Relaxed structures: P2/c ScTaO4(110) on F-43m CdS(110)

2 cells of ScTaO4(110) on 3 of CdS(110), with [1-10] along [1-1-2]; the film is strained by −0.4% and −3.6% in the plane and +2.1% along its normal. The learned potential PET-MAD placed the film on the substrate, for up to three pairs of terminations. DFT then relaxed up to 6 Å on each side of the interface, with the rest of the substrate held and the rest of the film rigid, and the same atoms of each slab alone.

The strained slab of P2/c ScTaO4(110) alone (80 O, 20 Sc and 20 Ta atoms), relaxed in r2SCAN+rVV10:
120
Lattice="4.1451 5.862 0 -8.2902 5.862 0 0 0 32" pbc="T T F"
O -0.409 5.74 6.647
O -4.554 8.671 6.647
O -3.093 2.947 6.706
O -7.238 5.878 6.706
Sc -1.784 4.383 7.337
Sc -5.929 7.314 7.337
Ta 0.535 7.155 7.446
Ta -3.61 10.086 7.446
O 2.188 6.519 7.858
O -1.958 9.45 7.858
O 1.25 2.937 7.956
O -2.895 5.868 7.956
O -1.193 3.562 9.126
O -5.338 6.493 9.126
O -0.332 7.418 9.088
O -4.477 10.349 9.088
Ta 0.68 3.289 9.677
Ta -3.465 6.22 9.677
Sc 2.794 6.18 9.731
Sc -1.351 9.111 9.731
O 0.401 1.281 10.006
O -3.744 4.212 10.006
O 1.026 5.128 9.956
O -3.119 8.059 9.956
O -1.895 5.648 10.792
O -6.04 8.579 10.792
O -2.442 1.749 10.853
O -6.587 4.68 10.853
Ta -2.207 3.602 11.106
Ta -6.352 6.533 11.106
Sc -0.068 6.476 11.085
Sc -4.214 9.407 11.085
O -0.33 3.454 11.583
O -4.475 6.385 11.583
O 3.212 5.348 11.707
O -0.933 8.279 11.707
O -2.862 3.95 12.827
O -7.008 6.881 12.827
O 0.641 5.879 12.929
O -3.504 8.81 12.929
Sc 0.416 2.831 13.425
Ta 2.517 5.73 13.407
Sc -3.729 5.762 13.425
Ta -1.628 8.661 13.407
O -1.333 1.719 13.664
O 2.232 3.697 13.697
O -5.478 4.65 13.664
O -1.913 6.628 13.697
O -0.692 4.168 14.589
O -4.837 7.099 14.589
O -0.112 8.05 14.558
O -4.257 10.981 14.558
Sc -2.442 3.057 14.831
Sc -6.587 5.988 14.831
Ta -0.399 6.019 14.851
Ta -4.545 8.95 14.851
O 1.478 5.871 15.326
O -2.667 8.802 15.326
O 0.834 1.936 15.43
O -3.311 4.867 15.43
O -1.075 6.355 16.57
O -5.22 9.286 16.57
O -1.718 2.422 16.672
O -5.862 5.353 16.672
Ta 0.159 2.273 17.15
Ta -3.986 5.204 17.15
Sc 2.203 5.236 17.168
Sc -1.942 8.167 17.168
O -0.126 0.24 17.44
O -4.271 3.171 17.44
O 0.454 4.123 17.407
O -3.691 7.054 17.407
O -2.47 4.592 18.301
O 1.095 6.573 18.332
O -6.615 7.523 18.301
O -3.05 9.504 18.332
Ta -2.757 2.562 18.594
Ta -6.903 5.493 18.594
Sc -0.655 5.462 18.574
Sc -4.8 8.393 18.574
O -0.88 2.414 19.069
O -5.025 5.345 19.069
O 2.621 4.341 19.173
O -1.524 7.272 19.173
O -3.456 2.948 20.291
O -7.601 5.879 20.291
O 0.089 4.838 20.414
O -4.056 7.769 20.414
Sc -0.169 1.822 20.917
Ta 1.962 4.697 20.888
Sc -4.314 4.753 20.917
Ta -2.183 7.628 20.888
O 2.203 6.549 21.149
O -1.942 9.48 21.149
O 1.656 2.656 21.213
O -2.489 5.587 21.213
O -1.265 3.172 22.047
O -5.41 6.103 22.047
O -0.646 7.015 22
O -4.791 9.946 22
Ta -0.921 5.008 22.336
Ta -5.066 7.939 22.336
Sc 1.109 7.978 22.268
Sc -3.037 10.909 22.268
O 0.093 0.882 22.905
O -4.052 3.813 22.905
O 0.949 4.75 22.875
O -3.196 7.681 22.875
O -1.486 5.353 24.057
O -5.631 8.284 24.057
O -2.443 1.792 24.152
O -6.588 4.723 24.152
Ta -0.787 1.151 24.547
Ta -4.932 4.082 24.547
Sc 1.547 3.917 24.65
Sc -2.598 6.848 24.65
O 0.169 2.56 25.345
O 2.844 5.361 25.295
O -3.976 5.491 25.345
O -1.301 8.291 25.295
